Relaxed structures: F-43m ScAuSn(110) on R-3m RbLuO2(10-11)

3 cells of ScAuSn(110) on 4 of RbLuO2(10-11), with [1-1-2] along [2-31-1]; the film is strained by +4.4% and −4.7% in the plane and +0.2% along its normal. The learned potential PET-MAD placed the film on the substrate, for up to three pairs of terminations. DFT then relaxed up to 6 Å on each side of the interface, with the rest of the substrate held and the rest of the film rigid, and the same atoms of each slab alone.

The interface (30 Au, 28 Lu, 56 O, 28 Rb, 30 Sc and 30 Sn atoms), relaxed in r2SCAN+rVV10:
202
Lattice="-5.0497 -6.5175 0 8.4161 -6.5175 0 0 0 57.6" pbc="T T F"
Rb 3.364 -8.421 6.947
Rb 1.681 -1.903 6.947
O 1.74 -7.139 8.635
O 0.057 -0.622 8.635
O -1.741 -7.167 8.661
O 4.992 -7.167 8.661
Lu -0.003 -6.204 9.505
Lu 6.73 -6.204 9.505
Lu -3.365 -6.112 9.582
Lu 3.368 -6.112 9.582
O 3.346 -11.332 10.26
O -1.66 -4.83 10.272
O 1.663 -4.814 10.26
O 5.073 -4.83 10.272
Rb 1.675 -9.182 10.568
Rb 5.053 -9.168 10.61
Rb -0.008 -2.664 10.568
Rb 3.37 -2.651 10.61
O 0.004 -6.917 11.52
O 6.737 -6.917 11.52
O -3.368 -6.898 11.551
O 3.365 -6.898 11.551
Lu 3.358 -12.127 12.334
Lu -1.676 -5.611 12.337
Lu 1.675 -5.61 12.334
Lu 5.057 -5.611 12.337
O 1.684 -10.898 13.135
O -3.366 -4.38 13.127
O 0.001 -4.38 13.135
O 3.367 -4.38 13.127
Rb 0 -8.691 13.77
Rb 3.366 -8.691 13.77
Rb -1.683 -2.174 13.77
Rb 1.683 -2.174 13.77
O 3.366 -12.976 14.416
O -1.683 -6.459 14.416
O 1.683 -6.459 14.416
O 5.05 -6.459 14.416
Lu -3.366 -5.215 15.211
Lu 0 -5.215 15.211
Lu 3.366 -5.215 15.211
Lu 6.733 -5.215 15.211
O 3.366 -10.489 16.006
O -1.683 -3.971 16.006
O 1.683 -3.971 16.006
O 5.05 -3.971 16.006
Rb -1.683 -8.256 16.652
Rb 1.683 -8.256 16.652
Rb 5.05 -8.256 16.652
Rb 0 -1.739 16.652
O -3.366 -6.024 17.298
O 0 -6.024 17.298
O 3.366 -6.024 17.298
O 6.733 -6.024 17.298
Lu 3.366 -11.298 18.094
Lu -1.683 -4.78 18.094
Lu 1.683 -4.78 18.094
Lu 5.05 -4.78 18.094
O 1.683 -10.054 18.889
O 5.05 -10.054 18.889
O 0 -3.537 18.889
O 3.366 -3.537 18.889
Rb 0 -7.822 19.535
Rb 3.366 -7.822 19.535
Rb 6.733 -7.822 19.535
Rb 1.683 -1.304 19.535
O 3.366 -12.107 20.181
O -1.683 -5.589 20.181
O 1.683 -5.589 20.181
O 5.05 -5.589 20.181
Lu 1.683 -10.863 20.977
Lu -3.366 -4.346 20.977
Lu 0 -4.346 20.977
Lu 3.366 -4.346 20.977
O 0 -9.619 21.772
O 3.366 -9.619 21.772
O -1.683 -3.102 21.772
O 1.683 -3.102 21.772
Rb -1.683 -7.387 22.418
Rb 1.683 -7.387 22.418
Rb 5.05 -7.387 22.418
Rb 0 -0.869 22.418
O 1.673 -11.666 23.066
O -3.39 -5.172 23.053
O 0.022 -5.161 23.062
O 3.37 -5.121 23.066
Lu 3.359 -10.428 23.798
Lu -1.669 -3.969 23.841
Lu -0.012 -10.416 23.856
Lu 1.676 -3.922 23.858
O 5.081 -9.219 24.616
O 1.655 -9.179 24.654
O -0.024 -2.729 24.742
O 3.378 -2.691 24.769
Rb 6.848 -6.94 25.243
Rb -3.393 -7.025 25.343
Rb 3.311 -6.856 25.301
Rb 0.065 -6.936 25.724
O 3.295 -11.251 25.86
O -1.72 -4.806 25.874
O 1.703 -4.697 25.901
O 5.097 -4.683 25.975
Lu 4.97 -10.072 26.571
Lu 1.743 -9.924 26.643
Lu 0.001 -3.648 26.756
Lu 3.355 -3.566 26.759
O 3.433 -8.712 27.078
O 1.682 -2.441 27.627
O -1.794 -2.717 27.744
O -0.089 -8.835 27.804
Rb 5.355 -6.873 27.855
Rb -2.454 -6.461 28.268
Au 2.793 -8.43 29.314
Sc 0.197 -7.956 29.546
Sn 2.845 -5.722 29.602
Sn 3.678 -10.937 29.66
Au 0.21 -5.072 29.668
Sc -1.796 -3.19 29.656
Sn 1.174 -2.476 29.757
Au 7.751 -7.026 30.002
Sc 5.836 -4.942 30.389
Au -2.277 -8.06 31.947
Sc 2.879 -8.465 32.01
Sn -1.187 -5.453 32.007
Au 5.06 -10.207 32.098
Sn 6.039 -7.575 32.082
Sc 1.757 -4.248 32.099
Sn -0.11 -9.593 32.19
Sc -4.314 -6.313 32.156
Au 3.951 -5.832 32.176
Sn 3.542 -10.774 34.375
Au 1.403 -9.098 34.377
Sc -0.732 -7.426 34.377
Au 7.575 -6.925 34.377
Sn 2.42 -6.429 34.375
Sc 5.44 -5.253 34.377
Au 0.281 -4.753 34.377
Sc -1.854 -3.081 34.377
Sn 1.298 -2.084 34.375
Au 5.051 -10.184 36.662
Sn -0.105 -9.688 36.66
Sc 2.915 -8.512 36.663
Au -2.243 -8.011 36.662
Sn 6.067 -7.515 36.66
Sc -4.379 -6.34 36.663
Au 3.928 -5.839 36.662
Sn -1.227 -5.343 36.66
Sc 1.793 -4.167 36.663
Sn 3.542 -10.774 38.945
Au 1.403 -9.098 38.947
Sc -0.732 -7.426 38.948
Au 7.575 -6.925 38.947
Sn 2.42 -6.429 38.945
Sc 5.44 -5.253 38.948
Au 0.281 -4.753 38.947
Sc -1.854 -3.081 38.948
Sn 1.298 -2.084 38.945
Au 5.051 -10.184 41.233
Sn -0.105 -9.688 41.23
Sc 2.915 -8.512 41.233
Au -2.243 -8.011 41.233
Sn 6.067 -7.515 41.23
Sc -4.379 -6.34 41.233
Au 3.928 -5.839 41.233
Sn -1.227 -5.343 41.23
Sc 1.793 -4.167 41.233
Sn 3.542 -10.774 43.516
Au 1.403 -9.098 43.518
Sc -0.732 -7.426 43.518
Au 7.575 -6.925 43.518
Sn 2.42 -6.429 43.516
Sc 5.44 -5.253 43.518
Au 0.281 -4.753 43.518
Sc -1.854 -3.081 43.518
Sn 1.298 -2.084 43.516
Au 5.051 -10.184 45.803
Sn -0.105 -9.688 45.801
Sc 2.915 -8.512 45.803
Au -2.243 -8.011 45.803
Sn 6.067 -7.515 45.801
Sc -4.379 -6.34 45.803
Au 3.928 -5.839 45.803
Sn -1.227 -5.343 45.801
Sc 1.793 -4.167 45.803
Sn 3.526 -10.809 48.091
Au 1.365 -9.118 48.085
Sc -0.736 -7.405 48.098
Au 7.537 -6.946 48.085
Sn 2.404 -6.464 48.091
Sc 5.436 -5.233 48.098
Au 0.243 -4.773 48.085
Sc -1.858 -3.06 48.098
Sn 1.281 -2.119 48.091
Au 5.2 -10.257 50.32
Sc 3 -8.58 50.272
Au -2.094 -8.085 50.32
Sc -4.294 -6.408 50.272
Au 4.078 -5.912 50.32
Sc 1.878 -4.235 50.272
Sn 0.084 -9.777 50.635
Sn 6.256 -7.605 50.635
Sn -1.038 -5.432 50.635

The strained slab of F-43m ScAuSn(110) alone (30 Au, 30 Sc and 30 Sn atoms), relaxed in r2SCAN+rVV10:
90
Lattice="-5.0497 -6.5175 0 8.4161 -6.5175 0 0 0 34.56" pbc="T T F"
Sn 3.797 -10.882 6.729
Sn 2.675 -6.537 6.729
Sn 1.553 -2.192 6.729
Au 1.605 -9.24 7.136
Sc -0.589 -7.539 7.1
Au 7.778 -7.068 7.136
Sc 5.583 -5.367 7.1
Au 0.484 -4.895 7.136
Sc -1.711 -3.194 7.1
Au 5.063 -10.158 9.286
Sn -0.103 -9.697 9.28
Sc 2.93 -8.442 9.302
Au -2.232 -7.985 9.286
Sn 6.069 -7.525 9.281
Sc -4.364 -6.269 9.302
Au 3.94 -5.813 9.286
Sn -1.225 -5.352 9.28
Sc 1.807 -4.097 9.302
Sn 3.544 -10.743 11.57
Au 1.405 -9.067 11.572
Sc -0.73 -7.395 11.572
Au 7.577 -6.894 11.572
Sn 2.422 -6.398 11.57
Sc 5.442 -5.223 11.572
Au 0.283 -4.722 11.572
Sc -1.852 -3.05 11.572
Sn 1.3 -2.053 11.57
Au 5.052 -10.153 13.857
Sn -0.103 -9.657 13.855
Sc 2.917 -8.481 13.857
Au -2.242 -7.981 13.857
Sn 6.069 -7.484 13.855
Sc -4.377 -6.309 13.857
Au 3.93 -5.808 13.857
Sn -1.225 -5.312 13.855
Sc 1.795 -4.136 13.857
Sn 3.544 -10.743 16.14
Au 1.405 -9.067 16.142
Sc -0.73 -7.395 16.142
Au 7.577 -6.894 16.142
Sn 2.422 -6.398 16.14
Sc 5.442 -5.223 16.142
Au 0.283 -4.722 16.142
Sc -1.852 -3.05 16.142
Sn 1.3 -2.053 16.14
Au 5.052 -10.153 18.427
Sn -0.103 -9.657 18.425
Sc 2.917 -8.481 18.428
Au -2.242 -7.981 18.427
Sn 6.069 -7.484 18.425
Sc -4.377 -6.309 18.428
Au 3.93 -5.808 18.427
Sn -1.225 -5.312 18.425
Sc 1.795 -4.136 18.428
Sn 3.544 -10.743 20.71
Au 1.405 -9.067 20.713
Sc -0.73 -7.395 20.713
Au 7.577 -6.894 20.713
Sn 2.422 -6.398 20.71
Sc 5.442 -5.223 20.713
Au 0.283 -4.722 20.713
Sc -1.852 -3.05 20.713
Sn 1.3 -2.053 20.71
Au 5.052 -10.153 22.998
Sn -0.103 -9.657 22.996
Sc 2.917 -8.481 22.998
Au -2.242 -7.981 22.998
Sn 6.069 -7.484 22.996
Sc -4.377 -6.309 22.998
Au 3.93 -5.808 22.998
Sn -1.225 -5.312 22.996
Sc 1.795 -4.136 22.998
Sn 3.527 -10.778 25.286
Au 1.367 -9.087 25.28
Sc -0.735 -7.375 25.293
Au 7.538 -6.915 25.28
Sn 2.405 -6.433 25.286
Sc 5.437 -5.202 25.293
Au 0.244 -4.742 25.28
Sc -1.857 -3.03 25.293
Sn 1.283 -2.088 25.286
Au 5.202 -10.226 27.515
Sc 3.002 -8.55 27.467
Au -2.092 -8.054 27.515
Sc -4.292 -6.377 27.467
Au 4.08 -5.881 27.515
Sc 1.88 -4.205 27.467
Sn 0.085 -9.746 27.83
Sn 6.257 -7.574 27.83
Sn -1.037 -5.401 27.83
